Relaxed structures from a DFT study of the aqueous cleavage of the Si-Ge bond of Si(GeH3)(OH)2-GeH3 (a cluster model of SiGe) by NH3; 3 further explicit waters

They can include metastable forms and fragments. Learned potentials proposed many of the starting structures.

The reactants' complex (2 Ge, 17 H, 1 N, 5 O and 1 Si atoms, singlet), relaxed in B3LYP-D4 in a continuum of water:
26
pbc="F F F"
O 0.677 -0.353 -1.193
Si -0.433 0.803 -1.09
O -0.118 1.917 0.113
Ge -0.554 2.141 -3.082
Ge -2.6 -0.153 -0.617
N 2.695 -0.129 0.507
O 0.993 -1.534 2.359
O -0.321 0.852 2.612
O 0.173 -2.628 0.035
H 3.551 -0.592 0.19
H -0.183 1.568 1.04
H -0.914 1.29 -4.325
H -1.621 3.26 -2.998
H 0.792 2.839 -3.407
H -2.665 -0.794 0.795
H -3.748 0.887 -0.668
H -2.992 -1.275 -1.612
H 2.907 0.85 0.727
H 1.92 -0.185 -0.248
H 2.333 -0.604 1.354
H 1.086 -2.166 3.087
H 0.631 -2.044 1.584
H -1.259 0.67 2.777
H 0.107 -0.04 2.575
H -0.777 -2.806 -0.03
H 0.32 -1.776 -0.485

The products' complex (2 Ge, 17 H, 1 N, 5 O and 1 Si atoms, singlet), relaxed in B3LYP-D4 in a continuum of water:
26
pbc="F F F"
O -0.507 0.97 0.986
Si -0.05 1.302 -0.555
O 1.359 2.141 -0.671
Ge -1.751 2.696 -1.473
Ge -2.754 -1.865 0.802
N 0.198 -0.219 -1.368
O 2.175 -1.55 0.069
O 0.737 -1.019 2.337
O 3.611 0.795 0.044
H 2.203 1.686 -0.404
H 2.424 -2.404 -0.314
H -3.116 1.974 -1.466
H -1.437 3.071 -2.939
H -1.92 4.014 -0.685
H -3.844 -2.953 0.765
H -3.162 -0.701 -0.116
H -2.589 -1.358 2.244
H 1.467 -1.163 -0.526
H -0.596 -0.862 -1.359
H 0.541 -0.15 -2.329
H 1.29 -1.37 1.599
H 3.24 -0.118 0.102
H -1.424 -2.463 0.312
H 0.073 -1.706 2.504
H 3.89 1.012 0.947
H -0.059 0.24 1.494

An intermediate (2 Ge, 17 H, 1 N, 5 O and 1 Si atoms, singlet), relaxed in B3LYP-D4 in a continuum of water:
26
pbc="F F F"
O -1.227 -0.847 0.453
Si -0.489 0.529 -0.164
O 1.141 -0.076 -0.311
Ge -0.655 1.033 -2.507
Ge 0.069 2.276 1.394
N -2.555 1.268 -0.067
O 1.461 -2.388 -1.69
O 0.454 -3.065 0.867
O 2.129 -1.147 2.117
H -0.633 -1.621 0.587
H 1.554 -0.381 0.526
H 0.582 0.605 -3.332
H -1.886 0.35 -3.157
H -0.846 2.552 -2.747
H 1.027 3.316 0.76
H 0.829 1.692 2.613
H -1.127 3.079 1.967
H -2.661 2.243 -0.359
H -2.909 1.204 0.891
H -3.183 0.707 -0.65
H 1.354 -1.483 -1.293
H 0.784 -2.438 -2.382
H 1.089 -2.54 1.397
H 0.82 -3.023 -0.044
H 3.079 -1.245 2.287
H 1.796 -0.6 2.846

An intermediate (2 Ge, 17 H, 1 N, 5 O and 1 Si atoms, singlet), relaxed in B3LYP-D4 in a continuum of water:
26
pbc="F F F"
O -0.182 1.183 1.24
Si -0.244 1.54 -0.341
O 1.062 2.282 -0.954
Ge -2.222 2.736 -0.885
Ge -2.03 -2.604 1.053
N -0.275 -0.114 -1.176
O 2.156 -1.329 -0.272
O 0.786 -1.158 2.066
O 3.397 1.055 -0.734
H 1.975 1.871 -0.858
H 2.482 -2.208 -0.516
H -3.448 1.904 -0.471
H -2.275 3.008 -2.399
H -2.232 4.074 -0.126
H -2.414 -1.702 -0.225
H -3.503 -2.548 1.67
H -2.259 -3.986 0.28
H 0.605 -0.649 -0.983
H -1.057 -0.71 -0.845
H -0.363 -0.041 -2.198
H 1.806 -1.405 0.649
H 3.083 0.14 -0.529
H -0.036 -1.717 1.919
H 1.051 -1.303 2.988
H 3.909 1.331 0.041
H 0.228 0.347 1.604

A reactant or product on its own (1 Ge, 7 H, 1 N, 2 O and 1 Si atoms, singlet), relaxed in B3LYP-D4 in a continuum of water:
12
pbc="F F F"
N -1.102 1.602 0.532
Si -0.542 0.228 -0.304
O -1.813 -0.832 -0.239
O -0.235 0.784 -1.834
Ge 1.417 -0.87 0.526
H -1.52 1.493 1.455
H -0.577 2.473 0.475
H -1.632 -1.772 -0.395
H 0.363 0.267 -2.396
H 2.632 0.084 0.523
H 1.208 -1.351 1.979
H 1.8 -2.107 -0.319
